Relaxed crystal structures

Sc4N3Br (R-3m), relaxed in r2SCAN:
{"group": "R-3m", "cell": {"a": 3.291, "c": 35.231}, "sites": [["N", "3a", 0, 0, 0], ["Br", "3b", 0, 0, 0.5], ["N", "6c", 0, 0, 0.2579], ["Sc", "6c", 0, 0, 0.3681], ["Sc", "6c", 0, 0, 0.1032]]}

RbHf7N8 (R-3m), relaxed in r2SCAN:
{"group": "R-3m", "cell": {"a": 3.226, "c": 67.193}, "sites": [["Hf", "3a", 0, 0, 0], ["Rb", "3b", 0, 0, 0.5], ["Hf", "6c", 0, 0, 0.3721], ["Hf", "6c", 0, 0, 0.2564], ["Hf", "6c", 0, 0, 0.1179], ["N", "6c", 0, 0, 0.314], ["N", "6c", 0, 0, 0.0581], ["N", "6c", 0, 0, 0.4299], ["N", "6c", 0, 0, 0.2008]]}

RbHf7N8 (P-3m1), relaxed in r2SCAN:
{"group": "P-3m1", "cell": {"a": 3.21, "c": 22.626}, "sites": [["Hf", "1a", 0, 0, 0], ["Rb", "1b", 0, 0, 0.5], ["N", "2d", "1/3", "2/3", 0.0583], ["Hf", "2d", "2/3", "1/3", 0.1169], ["N", "2c", 0, 0, 0.17], ["Hf", "2d", "1/3", "2/3", 0.2318], ["N", "2c", 0, 0, 0.292], ["Hf", "2d", "2/3", "1/3", 0.3549], ["N", "2d", "1/3", "2/3", 0.3987]]}
